Relaxed surfaces of B2SBa (P4/mmm)

Miller indices refer to the conventional cell with roughly a = 4.2 Å, c = 11.9 Å. A slab's termination, or an adsorbate's site, needn't be the most stable one. Unless it was free, the lattice is the bulk crystal's, which may come from another functional.

A (001) slab (6 B, 3 Ba and 3 S atoms), relaxed in r2SCAN+rVV10 with the first 7 atoms held:
12
Lattice="4.3308 0 0 0 4.3308 0 0 0 24.9204" pbc="T T F"
B 1.289 0 10.946
B 3.042 0 10.946
B 0 1.289 10.946
B 0 3.042 10.946
B 0 0 12.127
Ba 2.165 2.165 13.335
S 0 0 13.992
S 0 0 7.867
Ba 2.165 2.165 8.68
B 0 0 9.743
S 2.165 2.165 16.773
Ba 0 0 16.982

A (111) slab (24 B, 12 Ba and 12 S atoms), relaxed in r2SCAN+rVV10:
48
Lattice="6.1247 0 0 3.0623 12.5286 0 0 0 27.1004" pbc="T T F"
S 6.125 2.965 7.661
B 6.125 1.309 8.297
Ba 3.062 2.39 8.322
S 3.062 5.45 8.936
B 0.795 0.033 8.961
B 5.33 0.033 8.961
Ba 6.125 5.899 8.99
S 6.125 8.938 9.708
Ba 3.062 9.809 9.843
B 5.233 12.134 9.811
B 7.017 12.134 9.811
B 6.125 10.718 10.302
B 3.062 0.465 11.024
Ba 6.125 1.748 11.411
S 3.062 2.257 11.504
B 5.217 11.605 11.539
B 7.032 11.605 11.539
S 6.125 5.01 11.929
Ba 3.062 5.195 12.017
S 3.062 8.149 12.565
B 3.971 11.297 12.686
B 8.279 11.297 12.686
Ba 6.125 8.794 12.832
B 3.062 9.903 13.199
B 3.062 12.16 13.902
Ba 3.062 0.741 14.268
B 3.971 10.766 14.414
B 8.279 10.766 14.414
S 6.125 1.386 14.535
Ba 6.125 4.34 15.084
S 3.062 4.525 15.172
S 6.125 7.278 15.596
B 5.217 10.458 15.561
B 7.032 10.458 15.561
Ba 3.062 7.787 15.69
B 6.125 9.07 16.076
B 6.125 11.346 16.798
B 5.233 9.929 17.29
B 7.017 9.929 17.29
Ba 3.062 12.254 17.258
S 3.062 0.597 17.393
Ba 3.062 3.636 18.11
B 3.857 9.502 18.14
B 8.392 9.502 18.14
S 6.125 4.084 18.164
Ba 6.125 7.144 18.778
B 3.062 8.226 18.803
S 3.062 6.57 19.44

A (113) slab (30 B, 15 Ba and 15 S atoms), relaxed in r2SCAN+rVV10:
60
Lattice="6.1247 0 0 3.0623 15.2312 0 0 0 26.8023" pbc="T T F"
S 6.125 7.439 7.846
S 3.062 14.245 8.295
Ba 3.062 8.187 8.374
B 3.062 12.469 8.389
Ba 3.062 3.081 8.452
B 2.261 11.053 8.574
B 3.864 11.053 8.574
S 6.125 3.352 8.688
Ba 6.125 13.336 8.79
B 6.125 8.817 9.082
B 5.232 10.317 9.198
B 7.018 10.317 9.198
S 3.062 5.515 10.251
S 3.062 0.806 10.523
Ba 6.125 5.95 10.535
B 5.22 9.159 10.581
B 7.029 9.159 10.581
B 6.125 10.641 10.645
Ba 6.125 1.124 10.736
B 3.062 6.942 11.469
B 2.152 8.425 11.516
B 3.972 8.425 11.516
Ba 3.062 11.675 11.476
S 6.125 12.125 11.753
S 6.125 3.607 12.638
B 2.153 7.292 12.925
B 3.972 7.292 12.925
B 3.062 8.783 12.969
Ba 3.062 4.256 13.149
S 3.062 14.535 13.401
Ba 6.125 14.535 13.401
Ba 6.125 9.582 13.653
B 6.125 5.056 13.833
B 5.215 6.546 13.877
B 7.034 6.546 13.877
S 3.062 10.231 14.164
S 3.062 1.713 15.049
Ba 6.125 2.163 15.326
B 5.215 5.413 15.286
B 7.035 5.413 15.286
B 6.125 6.896 15.334
Ba 3.062 12.715 16.066
B 3.062 3.197 16.158
B 2.158 4.68 16.222
B 3.967 4.68 16.222
Ba 3.062 7.888 16.267
S 6.125 13.033 16.28
S 6.125 8.323 16.551
B 2.169 3.521 17.604
B 3.955 3.521 17.604
B 3.062 5.022 17.72
Ba 3.062 0.502 18.012
S 3.062 10.486 18.114
B 0.801 2.786 18.228
B 5.323 2.786 18.228
B 6.125 1.37 18.413
Ba 6.125 5.652 18.428
Ba 6.125 10.758 18.35
S 3.062 14.824 18.507
S 3.062 6.4 18.956

A (112) slab (24 B, 12 Ba and 12 S atoms), relaxed in r2SCAN+rVV10 with the first 19 atoms held:
48
Lattice="6.1247 0 0 0 13.6052 0 0 0 26.2062" pbc="T T F"
B 0 11.903 11.166
B 0.911 10.438 11.448
B 5.213 10.438 11.448
Ba 3.062 12.981 11.71
S 3.062 6.749 11.998
S 0 13.568 12.006
Ba 0 7.337 12.294
B 2.151 9.88 12.555
B 3.974 9.88 12.555
B 3.062 8.415 12.837
Ba 0 2.667 13.369
S 3.062 2.667 13.369
B 3.062 10.524 13.901
B 2.151 9.059 14.183
B 3.974 9.059 14.183
Ba 0 11.602 14.444
S 0 5.371 14.732
S 3.062 12.189 14.74
Ba 3.062 5.958 15.028
Ba 0 5.552 7.802
S 3.062 5.885 7.983
S 3.062 1.32 8.562
B 3.062 13.147 8.661
Ba 0 0.589 8.941
B 2.271 11.748 9.027
B 3.854 11.748 9.027
S 0 8.11 9.281
Ba 3.062 8.749 9.434
B 0.894 11.233 9.83
B 5.231 11.233 9.83
B 0 9.766 10.11
S 0 3.61 10.188
Ba 3.062 4.011 10.426
B 0.907 8.524 15.25
B 5.218 8.524 15.25
B 0 7.065 15.511
Ba 3.062 1.389 16.176
S 0 1.787 16.308
B 0 9.203 16.618
B 0.888 7.707 16.868
B 5.236 7.707 16.868
Ba 3.062 9.981 17.174
S 0 10.869 17.443
Ba 0 4.642 17.746
B 2.265 7.153 17.666
B 3.86 7.153 17.666
B 3.062 5.762 18.027
S 3.062 3.977 18.097

A (112) slab (48 B, 24 Ba and 24 S atoms), relaxed in r2SCAN+rVV10 with the first 40 atoms held:
96
Lattice="6.1247 0 0 0 27.2103 0 0 0 26.7379" pbc="T T F"
B 0.911 10.438 11.448
B 5.213 10.438 11.448
B 0.911 24.043 11.448
B 5.213 24.043 11.448
Ba 3.062 12.981 11.71
Ba 3.062 26.586 11.71
S 3.062 6.749 11.998
S 0 13.568 12.006
S 3.062 20.355 11.998
S 0 27.173 12.006
Ba 0 7.337 12.294
Ba 0 20.942 12.294
B 2.151 9.88 12.555
B 3.974 9.88 12.555
B 2.151 23.485 12.555
B 3.974 23.485 12.555
B 3.062 8.415 12.837
B 3.062 22.02 12.837
Ba 0 2.667 13.369
S 3.062 2.667 13.369
Ba 0 16.272 13.369
S 3.062 16.272 13.369
B 3.062 10.524 13.901
B 3.062 24.129 13.901
B 2.151 9.059 14.183
B 3.974 9.059 14.183
B 2.151 22.664 14.183
B 3.974 22.664 14.183
Ba 0 11.602 14.444
Ba 0 25.207 14.444
S 0 5.371 14.732
S 3.062 12.189 14.74
S 0 18.976 14.732
S 3.062 25.795 14.74
Ba 3.062 5.958 15.028
Ba 3.062 19.563 15.028
B 0.911 8.501 15.29
B 5.213 8.501 15.29
B 0.911 22.106 15.29
B 5.213 22.106 15.29
Ba 0 5.551 7.805
S 3.062 5.895 7.987
S 3.062 1.363 8.534
B 3.062 13.16 8.695
S 3.062 14.941 8.677
B 3.062 26.793 8.673
Ba 0 0.601 8.943
B 2.275 11.749 9.038
B 3.85 11.749 9.038
Ba 0 14.303 8.996
B 2.263 25.41 9.048
B 3.861 25.41 9.048
S 0 8.116 9.28
S 0 21.68 9.286
Ba 3.062 8.748 9.436
Ba 3.062 22.579 9.557
B 0.887 11.248 9.837
B 5.237 11.248 9.837
B 0.888 24.848 9.839
B 5.236 24.848 9.839
B 0 9.772 10.106
B 0 23.35 10.101
S 0 3.636 10.217
Ba 3.062 4.015 10.423
S 0 17.146 10.413
Ba 3.062 17.556 10.575
B 0 11.889 11.199
B 0 25.494 11.2
B 0 7.05 15.539
B 0 20.656 15.538
Ba 3.062 1.383 16.163
S 0 1.793 16.325
Ba 3.062 14.924 16.315
S 0 15.302 16.521
B 0 9.167 16.632
B 0 22.799 16.637
B 0.887 7.691 16.901
B 5.237 7.691 16.901
B 0.888 21.301 16.898
B 5.236 21.301 16.898
Ba 3.062 23.57 17.181
Ba 3.062 10.191 17.302
S 0 10.823 17.458
S 0 24.469 17.452
Ba 0 4.636 17.742
B 2.275 7.19 17.7
B 3.85 7.19 17.7
B 2.263 20.739 17.69
B 3.861 20.739 17.69
Ba 0 18.338 17.795
B 3.062 5.778 18.043
S 3.062 3.998 18.061
B 3.062 19.356 18.065
S 3.062 17.576 18.204
S 3.062 13.043 18.751
Ba 0 13.388 18.933

A (100) slab (36 B, 18 Ba and 18 S atoms), relaxed in r2SCAN+rVV10:
72
Lattice="8.6616 0 0 4.3308 12.1486 0 0 0 28.7924" pbc="T T F"
S 2.165 6.074 7.848
Ba 2.165 2.493 8.055
Ba 10.827 9.656 8.055
B 0 0 8.94
B 4.331 0 8.94
Ba 4.262 6.074 10.014
Ba 8.731 6.074 10.014
B 1.3 0.005 10.116
B 3.031 0.005 10.116
B 4.354 1.217 10.11
B 8.639 1.217 10.11
S 4.321 3.067 10.064
S 8.672 3.067 10.064
S 4.321 9.082 10.064
S 8.672 9.082 10.064
B 4.354 10.932 10.11
B 8.639 10.932 10.11
B 9.961 12.144 10.116
B 11.693 12.144 10.116
B 0 0 11.369
B 4.331 0 11.369
Ba 2.165 2.356 12.244
Ba 6.496 2.41 12.174
S 2.165 6.074 12.171
S 6.496 6.074 12.157
Ba 6.496 9.739 12.174
Ba 10.827 9.793 12.244
B 0 0 13.128
B 4.331 0 13.128
B 1.29 0 14.396
B 3.04 0 14.396
B 5.621 0 14.396
B 7.371 0 14.396
B 4.331 1.189 14.396
B 8.662 1.189 14.396
S 4.331 3.053 14.396
S 8.662 3.053 14.396
Ba 4.331 6.074 14.396
Ba 8.662 6.074 14.396
S 4.331 9.095 14.396
S 8.662 9.095 14.396
B 4.331 10.96 14.396
B 8.662 10.96 14.396
B 0 0 15.664
B 4.331 0 15.664
Ba 6.496 2.356 16.548
Ba 6.496 9.793 16.548
Ba 2.165 2.41 16.618
S 2.165 6.074 16.635
S 6.496 6.074 16.621
Ba 10.827 9.739 16.618
B 0 0 17.424
B 4.331 0 17.424
B 5.631 0.005 18.676
B 7.362 0.005 18.676
B 4.308 1.217 18.682
B 8.684 1.217 18.682
S 4.341 3.067 18.729
S 8.652 3.067 18.729
S 4.341 9.082 18.729
S 8.652 9.082 18.729
B 4.308 10.932 18.682
B 8.684 10.932 18.682
B 5.631 12.144 18.676
B 7.362 12.144 18.676
Ba 4.4 6.074 18.779
Ba 8.592 6.074 18.779
B 0 0 19.853
B 4.331 0 19.853
Ba 6.496 2.493 20.737
Ba 6.496 9.656 20.737
S 6.496 6.074 20.944

A (211) slab (72 B, 36 Ba and 36 S atoms), relaxed in r2SCAN+rVV10:
144
Lattice="12.8975 0 0 5.8169 18.4738 0 0 0 27.2758" pbc="T T F"
S 7.031 2.747 7.883
S 16.039 17.315 7.944
S 13.076 8.147 8.024
Ba 4.309 3.557 8.428
B 14.654 7.607 8.498
Ba 6.625 13.054 8.457
B 17.572 16.747 8.474
Ba 12.993 18.349 8.682
Ba 10.084 8.912 8.839
B 4.263 11.529 8.815
B 1.409 2.196 8.856
B 3.306 8.328 8.986
B 6.23 17.532 9.025
Ba 12.811 5.087 9.239
S 7.199 10.06 9.227
B 0.94 0.589 9.311
B 2.91 6.838 9.291
B 3.856 9.865 9.281
Ba 15.531 14.323 9.25
B 5.839 16.038 9.282
S 4.256 0.622 9.355
B 5.421 10.54 9.644
B 2.542 1.235 9.671
S 9.785 6.222 9.682
S 12.532 15.407 9.677
B 13.167 1.999 10.112
B 16.072 11.226 10.109
Ba 5.731 7.402 10.349
S 11.461 2.612 10.435
Ba 8.563 3.469 10.384
S 14.33 11.777 10.427
Ba 8.688 16.583 10.402
B 1.867 2.664 10.509
B 4.731 11.916 10.514
B 2.877 5.794 10.649
B 5.783 15.035 10.668
Ba 11.589 12.787 10.884
B 1.414 1.038 11.03
B 4.333 10.266 11.026
S 8.62 13.494 11.028
S 5.741 4.325 11.147
B 2.45 4.129 11.207
Ba 14.118 8.838 11.211
B 5.334 13.37 11.218
Ba 16.966 18.126 11.156
B 6.915 14.07 11.537
S 8.043 0.553 11.55
B 4.01 4.856 11.554
S 10.894 9.809 11.555
B 1.779 5.55 11.963
B 4.693 14.795 11.972
S 15.84 15.352 12.237
Ba 4.377 1.684 12.27
S 12.926 6.103 12.257
B 3.329 6.259 12.339
Ba 7.245 10.922 12.256
B 6.256 15.485 12.34
B 1.434 0.143 12.519
B 4.335 9.385 12.515
Ba 10.083 6.958 12.664
Ba 13.01 16.255 12.695
B 2.908 4.594 12.888
B 5.825 13.818 12.887
S 7.225 7.886 13.047
Ba 12.836 3.093 13.123
B 3.917 7.714 13.075
Ba 15.722 12.329 13.136
B 6.837 16.947 13.072
S 10.14 17.114 13.1
B 5.473 8.431 13.426
B 8.39 17.673 13.44
S 9.312 4.141 13.569
S 12.311 13.417 13.707
B 3.252 9.127 13.85
B 6.153 18.359 13.836
Ba 5.901 5.229 14.139
S 11.483 0.444 14.176
B 1.889 0.611 14.204
S 14.397 9.671 14.229
B 4.808 9.844 14.201
Ba 8.787 14.465 14.153
B 2.9 3.74 14.389
B 5.818 12.964 14.388
Ba 8.613 1.303 14.581
Ba 11.539 10.6 14.612
B 4.391 8.173 14.761
B 7.291 17.415 14.756
B 2.469 2.072 14.936
B 5.397 11.299 14.937
S 5.783 2.206 15.038
Ba 14.377 6.636 15.02
S 8.697 11.455 15.019
Ba 17.246 15.874 15.005
B 4.032 2.763 15.303
B 6.946 12.008 15.312
B 1.811 3.488 15.739
S 10.729 7.749 15.721
B 4.715 12.702 15.722
S 13.58 17.005 15.726
B 3.391 4.188 16.058
Ba 7.504 8.72 16.064
S 15.882 13.233 16.128
B 6.275 13.429 16.069
Ba 10.474 17.905 16.12
S 13.003 4.064 16.248
B 4.392 7.292 16.25
B 7.311 16.52 16.246
Ba 10.033 4.771 16.392
B 2.942 2.522 16.608
B 5.848 11.764 16.626
B 3.994 5.642 16.762
S 7.293 5.781 16.848
B 6.858 14.894 16.767
S 10.162 14.946 16.841
Ba 12.935 0.975 16.873
Ba 15.892 10.156 16.926
Ba 13.06 14.089 16.892
B 5.55 6.332 17.167
B 8.456 15.559 17.164
S 9.09 2.151 17.599
B 3.304 7.018 17.632
S 11.838 11.336 17.594
B 6.183 16.323 17.605
S 17.367 16.936 17.921
B 2.887 1.52 17.993
Ba 6.092 3.235 18.025
S 14.424 7.498 18.049
B 4.87 7.693 17.994
B 5.816 10.72 17.985
Ba 8.812 12.471 18.037
B 7.785 16.969 17.965
B 2.495 0.026 18.251
B 5.42 9.23 18.29
Ba 11.539 8.646 18.436
B 7.317 15.362 18.42
B 4.463 6.029 18.461
Ba 14.447 17.683 18.594
B 4.05 0.811 18.802
Ba 2.1 4.503 18.819
B 6.968 9.951 18.778
Ba 4.416 14.001 18.848
S 5.583 0.243 19.332
S 8.547 9.411 19.252
S 14.592 14.811 19.393

A (311) slab (48 B, 24 Ba and 24 S atoms), relaxed in r2SCAN+rVV10:
96
Lattice="12.8975 0 0 4.3627 12.9817 0 0 0 26.4226" pbc="T T F"
S 7.17 12.064 7.741
Ba 4.565 5.708 8.228
S 7.347 4.774 8.299
B 2.985 8.775 8.304
B 5.556 12.514 8.263
Ba 10.116 11.196 8.434
S 12.967 10.16 8.75
B 4.049 11.785 8.675
Ba 12.009 3.311 8.792
B 16.332 10.269 8.828
B 14.643 9.511 9.047
B 0.101 0.233 9.196
B 1.639 4.741 9.358
B 4.167 8.714 9.432
Ba 3.065 1.801 9.492
B 15.401 7.902 9.662
S 5.849 8.086 9.667
S 6.059 0.726 9.759
Ba 8.669 6.978 9.784
S 11.573 6.101 9.971
B 14.869 6.346 10.133
Ba 14.482 12.458 10.188
B 13.34 5.583 10.321
B 15.806 9.47 10.382
B 12.985 1.009 10.706
B 2.654 4.871 10.75
Ba 6.119 10.918 10.8
Ba 7.215 3.303 10.979
B 14.013 4.102 10.972
S 4.396 4.279 10.988
S 9.286 9.867 10.97
S 10.133 2.434 11.241
Ba 12.835 8.602 11.428
B 13.413 2.562 11.497
B 11.834 1.816 11.697
B 14.38 5.675 11.746
B 15.829 10.135 12.025
B 1.149 1.04 12.062
B 12.481 0.3 12.286
S 2.895 0.454 12.319
Ba 4.473 7.11 12.269
S 7.881 5.985 12.521
Ba 10.097 12.511 12.575
Ba 11.408 4.842 12.841
S 12.935 11.519 12.759
B 16.246 11.724 12.8
B 12.901 1.874 13.076
B 14.683 10.947 13.054
B 14.348 6.306 13.347
B 4.031 10.214 13.368
Ba 2.944 3.338 13.581
B 15.366 9.438 13.623
S 5.78 9.642 13.663
Ba 8.618 8.651 13.848
S 6.471 2.195 13.901
S 11.457 7.726 14.103
B 14.768 7.88 14.136
Ba 9.879 1.07 14.154
B 13.203 7.14 14.361
B 15.782 11.026 14.397
B 12.869 2.505 14.676
B 2.518 6.364 14.725
B 13.836 5.618 14.926
Ba 5.879 12.56 14.995
S 4.219 5.746 15.182
S 9.956 3.901 15.434
Ba 7.136 4.877 15.443
B 13.236 4.078 15.45
S 9.429 11.294 15.453
Ba 12.595 10.244 15.623
B 11.697 3.309 15.672
B 14.264 7.171 15.717
B 15.806 11.692 16.04
B 1.012 2.597 16.102
Ba 4.232 8.703 16.235
B 12.38 1.834 16.29
S 2.779 2.079 16.451
Ba 5.683 1.202 16.639
S 8.293 7.454 16.664
S 8.503 0.094 16.755
B 11.848 0.278 16.761
Ba 11.286 6.379 16.931
B 14.548 12.448 16.99
B 12.713 3.439 17.064
B 14.251 7.947 17.227
B 4.072 11.651 17.375
Ba 2.343 4.869 17.631
B 15.279 10.893 17.594
B 14.665 9.376 17.748
S 5.747 11.002 17.673
Ba 8.598 9.966 17.988
S 7.005 3.406 18.124
B 15.729 12.387 18.118
Ba 9.786 2.472 18.195
B 13.158 8.648 18.16
S 11.544 9.097 18.681

A (211) slab (36 B, 18 Ba and 18 S atoms), relaxed in r2SCAN+rVV10 with the first 26 atoms held:
72
Lattice="9.684 0 0 -3.8736 12.302 0 0 0 27.0899" pbc="T T F"
B 3.874 2.386 11.539
S 6.779 7.371 11.725
B 3.874 0.053 11.911
S 0 10.514 12.205
B 2.721 1.31 12.294
Ba 6.779 3.731 12.306
B 9.108 1.343 12.5
Ba 0 7.523 12.682
B 4.45 1.401 12.864
B 1.153 1.434 13.069
Ba 2.905 11.315 13.058
S 0 4.533 13.158
B 0 2.691 13.452
S 2.905 7.676 13.638
B 0 0.358 13.824
S 5.81 10.819 14.117
B 8.531 1.615 14.207
Ba 2.905 4.036 14.218
B 5.234 1.648 14.412
Ba 5.81 7.828 14.594
B 0.576 1.706 14.776
B 6.963 1.739 14.981
Ba -0.968 11.62 14.97
S 5.81 4.838 15.071
B 5.81 2.996 15.365
S -0.968 7.981 15.551
S 4.92 5.924 7.942
S -2.036 10.147 7.959
Ba 5.001 3.09 8.434
B -1.859 11.768 8.463
Ba -2.067 6.911 8.747
B 7.201 0.722 8.841
B 0.792 0.751 9.024
B 2.334 0.804 9.236
Ba 1.04 10.569 9.214
B 8.864 0.765 9.299
S 7.821 3.909 9.38
B 7.761 2.09 9.668
S 0.803 7.492 9.691
B 3.859 11.984 10.086
Ba 0.973 3.378 10.41
Ba 3.773 7.144 10.446
S 3.829 10.164 10.373
B 6.595 0.997 10.476
B 3.314 1.043 10.62
B 8.286 1.058 11.006
B 5.033 1.121 11.181
S 3.873 4.211 11.207
Ba -2.961 10.765 11.152
B 5.812 0.656 15.735
B 4.654 1.933 16.084
Ba -0.901 4.47 16.13
S 1.94 11.151 16.22
B 1.408 1.949 16.276
Ba 2.048 8.106 16.42
B 6.375 2.014 16.658
B 3.091 2.058 16.791
S 1.971 5.176 16.943
Ba 4.919 12.122 16.894
B 1.959 3.336 17.225
B 1.981 0.971 17.632
S 4.853 8.026 17.635
B 0.858 2.254 18.024
B 7.359 2.288 18.023
S -1.803 11.427 18.016
Ba 4.808 4.698 18.069
Ba -2.073 8.36 18.344
B 8.905 2.381 18.382
B 2.569 2.357 18.485
Ba 4.769 0.55 18.786
B 7.81 3.613 18.835
S 7.726 5.342 19.206
